Relaxed structures: Pbca HfO2(010) on R-3m CaCN2(01-12)

3 cells of HfO2(010) on 4 of CaCN2(01-12), with [10-1] along [2-1-10]; the film is strained by +2.1% and −2.0% in the plane and +0.1% along its normal. The learned potential PET-MAD placed the film on the substrate, for up to three pairs of terminations. DFT then relaxed up to 6 Å on each side of the interface, with the rest of the substrate held and the rest of the film rigid, and the same atoms of each slab alone.

The strained slab of Pbca HfO2(010) alone (48 Hf and 96 O atoms), relaxed in r2SCAN+rVV10:
144
Lattice="-7.3338 0 0 -3.6669 -10.7578 0 0 0 33.6" pbc="T T F"
O -8.142 -10.151 7.178
O -6.976 -7.682 7.209
O -4.475 -6.565 7.178
O -3.309 -4.096 7.209
O -8.142 -2.979 7.178
O -6.976 -0.51 7.209
Hf -8.486 -8.501 8.195
Hf -5.306 -8.042 8.186
Hf -4.819 -4.915 8.195
Hf -1.64 -4.456 8.186
Hf -1.152 -1.329 8.195
Hf -5.307 -0.87 8.186
O -5.163 -10.035 9.012
O -3.191 -8.381 9.016
O -8.83 -6.449 9.012
O -6.858 -4.795 9.016
O -5.163 -2.863 9.012
O -3.191 -1.209 9.016
O -8.82 -10.142 9.622
O -6.972 -8.373 9.621
O -5.154 -6.556 9.622
O -3.305 -4.787 9.621
O -1.487 -2.97 9.622
O -6.972 -1.201 9.621
Hf -6.797 -10.295 10.457
Hf -3.449 -9.981 10.454
Hf -3.131 -6.709 10.457
Hf -7.116 -6.395 10.454
Hf -6.797 -3.123 10.457
Hf -3.449 -2.809 10.454
O -4.186 -8.323 11.413
O -8.78 -7.416 11.404
O -7.853 -4.737 11.413
O -5.113 -3.83 11.404
O -4.186 -1.151 11.413
O -1.446 -0.244 11.404
O -9.717 -10.126 12.209
O -6.96 -9.244 12.218
O -6.05 -6.54 12.209
O -3.293 -5.658 12.218
O -2.383 -2.954 12.209
O -6.96 -2.072 12.218
Hf -8.674 -8.481 13.153
Hf -5.266 -8.235 13.153
Hf -5.007 -4.895 13.153
Hf -1.599 -4.649 13.153
Hf -1.34 -1.309 13.153
Hf -5.266 -1.063 13.153
O -5.075 -10.165 14.079
O -3.32 -8.286 14.069
O -8.742 -6.579 14.079
O -6.987 -4.7 14.069
O -5.075 -2.993 14.079
O -3.32 -1.114 14.069
O -8.75 -10.179 14.54
O -6.995 -8.298 14.531
O -5.083 -6.593 14.54
O -3.328 -4.712 14.531
O -1.416 -3.007 14.54
O -6.995 -1.126 14.531
Hf -6.805 -10.229 15.456
Hf -10.727 -9.982 15.457
Hf -3.138 -6.643 15.456
Hf -7.061 -6.396 15.457
Hf -6.805 -3.057 15.456
Hf -3.394 -2.81 15.457
O -5.112 -9.232 16.396
O -9.699 -8.336 16.405
O -8.779 -5.646 16.396
O -6.032 -4.75 16.405
O -5.112 -2.06 16.396
O -2.365 -1.164 16.405
O -7.866 -10.13 17.195
O -6.947 -7.441 17.204
O -4.199 -6.544 17.195
O -3.28 -3.855 17.204
O -7.866 -2.958 17.195
O -6.947 -0.269 17.204
Hf -8.635 -8.434 18.143
Hf -5.226 -8.188 18.143
Hf -4.968 -4.848 18.143
Hf -8.893 -4.602 18.143
Hf -1.301 -1.262 18.143
Hf -5.226 -1.016 18.143
O -5.16 -10.091 19.069
O -3.249 -8.386 19.06
O -8.827 -6.505 19.069
O -6.915 -4.8 19.06
O -5.16 -2.919 19.069
O -3.249 -1.214 19.06
O -8.818 -10.077 19.53
O -6.907 -8.371 19.523
O -5.151 -6.491 19.53
O -3.24 -4.785 19.523
O -1.484 -2.905 19.53
O -6.907 -1.199 19.523
Hf -6.841 -10.275 20.446
Hf -3.43 -10.026 20.446
Hf -3.174 -6.689 20.446
Hf -7.097 -6.44 20.446
Hf -6.841 -3.103 20.446
Hf -3.43 -2.854 20.446
O -4.21 -8.327 21.398
O -8.787 -7.443 21.389
O -7.876 -4.741 21.398
O -5.12 -3.857 21.389
O -4.21 -1.155 21.398
O -1.453 -0.271 21.389
O -9.68 -10.11 22.192
O -6.94 -9.204 22.202
O -6.013 -6.524 22.192
O -3.273 -5.618 22.202
O -2.346 -2.938 22.192
O -6.94 -2.032 22.202
Hf -8.624 -8.502 23.146
Hf -4.957 -4.917 23.146
Hf -1.29 -1.331 23.146
Hf -5.281 -8.183 23.15
Hf -1.615 -4.597 23.15
Hf -5.281 -1.011 23.15
O -5.136 -10.162 23.986
O -3.315 -8.348 23.986
O -8.803 -6.576 23.986
O -6.982 -4.762 23.986
O -5.136 -2.99 23.986
O -3.315 -1.176 23.986
O -8.69 -10.169 24.601
O -6.991 -8.242 24.606
O -5.023 -6.583 24.601
O -3.324 -4.656 24.606
O -1.356 -2.997 24.601
O -6.991 -1.07 24.606
Hf -6.645 -10.288 25.405
Hf -3.466 -9.83 25.414
Hf -2.978 -6.702 25.405
Hf -7.133 -6.244 25.414
Hf -6.645 -3.116 25.405
Hf -3.466 -2.658 25.414
O -5.136 -9.512 26.42
O -8.803 -5.926 26.42
O -5.136 -2.34 26.42
O -10.019 -8.35 26.456
O -6.352 -4.764 26.456
O -2.685 -1.178 26.456
